Relaxed structures from a DFT study of CH2CHC adsorbed on Ni(111)

They can include metastable forms and reference structures, such as a clean host or a free molecule. Learned potentials proposed many of the starting structures, and made any amorphous part.

A slab (C3H3Ni64, net moment 37.7 μB), relaxed in rev-vdW-DF2 with the first 32 atoms held:
70
Lattice="9.8909 0 0 -4.9455 8.5658 0 0 0 22.5" pbc="T T F"
Ni 0 0 6
Ni 2.473 0 6
Ni 4.946 0 6
Ni 7.418 0 6
Ni -1.236 2.141 6
Ni 1.236 2.141 6
Ni 3.709 2.141 6
Ni 6.182 2.141 6
Ni -2.473 4.283 6
Ni 0 4.283 6
Ni 2.473 4.283 6
Ni 4.946 4.283 6
Ni -3.709 6.424 6
Ni -1.236 6.424 6
Ni 1.236 6.424 6
Ni 3.709 6.424 6
Ni 0 1.428 8.019
Ni 2.473 1.428 8.019
Ni 4.946 1.428 8.019
Ni 7.418 1.428 8.019
Ni -1.236 3.569 8.019
Ni 1.236 3.569 8.019
Ni 3.709 3.569 8.019
Ni 6.182 3.569 8.019
Ni -2.473 5.71 8.019
Ni 0 5.71 8.019
Ni 2.473 5.71 8.019
Ni 4.946 5.71 8.019
Ni -3.709 7.852 8.019
Ni -1.236 7.852 8.019
Ni 1.236 7.852 8.019
Ni 3.709 7.852 8.019
Ni 1.244 0.702 10.036
Ni 6.178 0.714 10.028
Ni 8.66 0.711 10.028
Ni 0.009 2.848 10.036
Ni 2.478 2.85 10.012
Ni 4.956 2.859 10.013
Ni 7.424 2.857 10.027
Ni -1.228 5 10.027
Ni 3.705 4.982 10.045
Ni 6.187 5.001 10.029
Ni 0.004 7.133 10.03
Ni 2.475 7.131 10.032
Ni 4.947 7.128 10.029
Ni 3.699 0.709 10.051
Ni 1.253 4.983 10.052
Ni -2.469 7.155 10.054
Ni 6.202 2.139 12.026
Ni 8.632 2.137 12.02
Ni 3.781 2.156 12.037
Ni -2.464 4.285 12.028
Ni -0.023 4.297 12.021
Ni 4.986 4.3 12.024
Ni -3.707 6.423 12.03
Ni -1.236 6.433 12.031
Ni 1.239 6.417 12.035
Ni 3.703 6.413 12.032
Ni 4.909 8.533 12.012
Ni 0.011 8.558 12.019
Ni 2.463 8.557 12.03
Ni 1.189 2.094 12.054
Ni 2.482 4.281 12.171
Ni -2.499 8.553 12.223
C 2.519 2.785 13.233
C 1.818 1.877 14.056
C 2.283 0.491 14.153
H 3.346 0.366 14.406
H 0.984 2.214 14.687
H -3.317 8.384 14.721

A slab (C3H3Ni64, net moment 38 μB), relaxed in rev-vdW-DF2 with the first 32 atoms held:
70
Lattice="9.8909 0 0 -4.9455 8.5658 0 0 0 22.5" pbc="T T F"
Ni 0 0 6
Ni 2.473 0 6
Ni 4.946 0 6
Ni 7.418 0 6
Ni -1.236 2.141 6
Ni 1.236 2.141 6
Ni 3.709 2.141 6
Ni 6.182 2.141 6
Ni -2.473 4.283 6
Ni 0 4.283 6
Ni 2.473 4.283 6
Ni 4.946 4.283 6
Ni -3.709 6.424 6
Ni -1.236 6.424 6
Ni 1.236 6.424 6
Ni 3.709 6.424 6
Ni 0 1.428 8.019
Ni 2.473 1.428 8.019
Ni 4.946 1.428 8.019
Ni 7.418 1.428 8.019
Ni -1.236 3.569 8.019
Ni 1.236 3.569 8.019
Ni 3.709 3.569 8.019
Ni 6.182 3.569 8.019
Ni -2.473 5.71 8.019
Ni 0 5.71 8.019
Ni 2.473 5.71 8.019
Ni 4.946 5.71 8.019
Ni -3.709 7.852 8.019
Ni -1.236 7.852 8.019
Ni 1.236 7.852 8.019
Ni 3.709 7.852 8.019
Ni 1.236 0.705 10.046
Ni 3.726 0.708 10.046
Ni 6.19 0.705 10.04
Ni 8.661 0.705 10.037
Ni 7.424 2.847 10.025
Ni 0.011 2.854 10.022
Ni 2.481 2.853 10.027
Ni 4.947 2.852 10.025
Ni -1.227 4.996 10.032
Ni 1.246 5 10.028
Ni 3.714 5.012 10.048
Ni 6.187 4.994 10.026
Ni -2.466 7.141 10.027
Ni 0.002 7.141 10.023
Ni 2.474 7.132 10.037
Ni 4.945 7.14 10.041
Ni 2.479 0.002 12.031
Ni 1.25 2.143 12.029
Ni 3.713 2.14 12.028
Ni -1.206 2.183 12.008
Ni 6.179 2.176 12.012
Ni -2.466 4.277 12.03
Ni 0.01 4.272 12.027
Ni 2.475 4.276 12.02
Ni 4.956 4.272 12.024
Ni -3.676 6.407 12.014
Ni -1.264 6.402 12.031
Ni 7.481 0.064 12.077
Ni 1.195 6.384 12.075
Ni 3.753 6.409 12.085
Ni -4.908 8.563 12.088
Ni -0.028 8.558 12.141
C 1.223 7.799 13.245
C 3.604 7.678 13.802
H 3.624 6.551 13.923
C 2.293 8.27 14.041
H 4.444 8.128 14.352
H 7.121 0.533 14.748

A slab (C3H3Ni64, net moment 38 μB), relaxed in rev-vdW-DF2 with the first 32 atoms held:
70
Lattice="9.8909 0 0 -4.9455 8.5658 0 0 0 22.5" pbc="T T F"
Ni 0 0 6
Ni 2.473 0 6
Ni 4.946 0 6
Ni 7.418 0 6
Ni -1.236 2.141 6
Ni 1.236 2.141 6
Ni 3.709 2.141 6
Ni 6.182 2.141 6
Ni -2.473 4.283 6
Ni 0 4.283 6
Ni 2.473 4.283 6
Ni 4.946 4.283 6
Ni -3.709 6.424 6
Ni -1.236 6.424 6
Ni 1.236 6.424 6
Ni 3.709 6.424 6
Ni 0 1.428 8.019
Ni 2.473 1.428 8.019
Ni 4.946 1.428 8.019
Ni 7.418 1.428 8.019
Ni -1.236 3.569 8.019
Ni 1.236 3.569 8.019
Ni 3.709 3.569 8.019
Ni 6.182 3.569 8.019
Ni -2.473 5.71 8.019
Ni 0 5.71 8.019
Ni 2.473 5.71 8.019
Ni 4.946 5.71 8.019
Ni -3.709 7.852 8.019
Ni -1.236 7.852 8.019
Ni 1.236 7.852 8.019
Ni 3.709 7.852 8.019
Ni 1.244 0.709 10.03
Ni 3.714 0.706 10.03
Ni 6.184 0.715 10.042
Ni 8.661 0.725 10.038
Ni 4.957 2.846 10.042
Ni 2.475 2.852 10.029
Ni 7.418 2.851 10.034
Ni -1.233 4.991 10.018
Ni 1.239 4.995 10.021
Ni 3.712 4.994 10.023
Ni 6.188 4.992 10.027
Ni -2.455 7.126 10.047
Ni 0.001 7.128 10.039
Ni 2.474 7.136 10.022
Ni 4.952 7.136 10.022
Ni -0.003 2.855 10.053
Ni 1.255 2.13 12.026
Ni 3.713 2.129 12.031
Ni 2.489 4.274 12.027
Ni 4.905 4.283 12.014
Ni 1.276 6.433 12.024
Ni 3.718 6.42 12.023
Ni 6.161 6.442 12.01
Ni 2.48 8.534 12.014
Ni -4.932 8.557 12.021
Ni -2.463 8.562 12.035
Ni 0.004 8.563 12.032
Ni 6.181 2.115 12.094
Ni 8.65 2.102 12.092
Ni 0.066 4.286 12.079
Ni 7.348 4.258 12.065
Ni -1.213 6.443 12.145
C -1.18 4.975 13.241
C 7.634 2.852 13.824
H -1.289 2.28 13.946
C -2.13 4.288 14.037
H 6.827 2.35 14.377
H 7.093 4.81 14.73

A slab (C3H3Ni64, net moment 38 μB), relaxed in rev-vdW-DF2 with the first 32 atoms held:
70
Lattice="9.8909 0 0 -4.9455 8.5658 0 0 0 22.5" pbc="T T F"
Ni 0 0 6
Ni 2.473 0 6
Ni 4.946 0 6
Ni 7.418 0 6
Ni -1.236 2.141 6
Ni 1.236 2.141 6
Ni 3.709 2.141 6
Ni 6.182 2.141 6
Ni -2.473 4.283 6
Ni 0 4.283 6
Ni 2.473 4.283 6
Ni 4.946 4.283 6
Ni -3.709 6.424 6
Ni -1.236 6.424 6
Ni 1.236 6.424 6
Ni 3.709 6.424 6
Ni 0 1.428 8.019
Ni 2.473 1.428 8.019
Ni 4.946 1.428 8.019
Ni 7.418 1.428 8.019
Ni -1.236 3.569 8.019
Ni 1.236 3.569 8.019
Ni 3.709 3.569 8.019
Ni 6.182 3.569 8.019
Ni -2.473 5.71 8.019
Ni 0 5.71 8.019
Ni 2.473 5.71 8.019
Ni 4.946 5.71 8.019
Ni -3.709 7.852 8.019
Ni -1.236 7.852 8.019
Ni 1.236 7.852 8.019
Ni 3.709 7.852 8.019
Ni 1.239 0.711 10.023
Ni 3.714 0.709 10.025
Ni 6.185 0.708 10.018
Ni 8.657 0.711 10.022
Ni 4.963 2.843 10.047
Ni 7.419 2.845 10.039
Ni 0.001 2.853 10.022
Ni 2.479 2.853 10.022
Ni -1.234 4.998 10.043
Ni 1.243 5.007 10.038
Ni 3.717 4.992 10.03
Ni 6.187 4.989 10.03
Ni -2.461 7.129 10.043
Ni -0.001 7.133 10.034
Ni 4.948 7.135 10.029
Ni 2.469 7.138 10.053
Ni 2.431 0 12.013
Ni -1.197 2.15 12.024
Ni 1.245 2.138 12.023
Ni 3.687 2.159 12.01
Ni -2.469 4.28 12.033
Ni 0.007 4.25 12.014
Ni 2.486 4.274 12.021
Ni 4.955 4.279 12.035
Ni 3.727 6.413 12.026
Ni 6.186 6.412 12.031
Ni -4.93 8.556 12.027
Ni 7.482 0.003 12.081
Ni 6.205 2.158 12.146
Ni -1.237 6.398 12.098
Ni 1.232 6.385 12.09
Ni -0.072 8.542 12.059
C 6.232 0.687 13.241
C 0.207 7.129 13.821
H 1.174 6.557 13.946
C 5.278 0 14.033
H -0.601 6.628 14.374
H 4.607 0.523 14.723

A slab (C3H3Ni64, net moment 37.8 μB), relaxed in rev-vdW-DF2 with the first 32 atoms held:
70
Lattice="9.8909 0 0 -4.9455 8.5658 0 0 0 22.5" pbc="T T F"
Ni 0 0 6
Ni 2.473 0 6
Ni 4.946 0 6
Ni 7.418 0 6
Ni -1.236 2.141 6
Ni 1.236 2.141 6
Ni 3.709 2.141 6
Ni 6.182 2.141 6
Ni -2.473 4.283 6
Ni 0 4.283 6
Ni 2.473 4.283 6
Ni 4.946 4.283 6
Ni -3.709 6.424 6
Ni -1.236 6.424 6
Ni 1.236 6.424 6
Ni 3.709 6.424 6
Ni 0 1.428 8.019
Ni 2.473 1.428 8.019
Ni 4.946 1.428 8.019
Ni 7.418 1.428 8.019
Ni -1.236 3.569 8.019
Ni 1.236 3.569 8.019
Ni 3.709 3.569 8.019
Ni 6.182 3.569 8.019
Ni -2.473 5.71 8.019
Ni 0 5.71 8.019
Ni 2.473 5.71 8.019
Ni 4.946 5.71 8.019
Ni -3.709 7.852 8.019
Ni -1.236 7.852 8.019
Ni 1.236 7.852 8.019
Ni 3.709 7.852 8.019
Ni 1.245 0.705 10.029
Ni 3.707 0.714 10.033
Ni 6.186 0.706 10.031
Ni 8.662 0.707 10.025
Ni 0.009 2.856 10.031
Ni 2.471 2.866 10.049
Ni 4.946 2.852 10.03
Ni 7.427 2.853 10.028
Ni -1.226 4.996 10.043
Ni 1.249 4.997 10.032
Ni 6.183 4.992 10.031
Ni -0.006 7.137 10.022
Ni 2.48 7.132 10.016
Ni 4.953 7.125 10.028
Ni 3.695 4.984 10.051
Ni -2.456 7.121 10.054
Ni 4.941 0.042 12.028
Ni 7.431 0.004 12.023
Ni 1.245 2.087 12.017
Ni 3.713 2.137 12.031
Ni 6.185 2.14 12.029
Ni 8.649 2.112 12.016
Ni 4.941 4.277 12.03
Ni 7.393 4.263 12.023
Ni 3.707 6.422 12.01
Ni 6.185 6.413 12.032
Ni 1.239 6.494 12.039
Ni -2.471 8.547 12.033
Ni 4.947 8.545 12.03
Ni 0.016 4.203 12.065
Ni 2.475 4.247 12.218
Ni -1.235 6.422 12.17
C 0.076 5.707 13.238
C 1.956 4.365 14.149
C 0.522 4.649 14.06
H 2.595 5.228 14.39
H 2.222 3.468 14.721
H -0.178 4.093 14.698
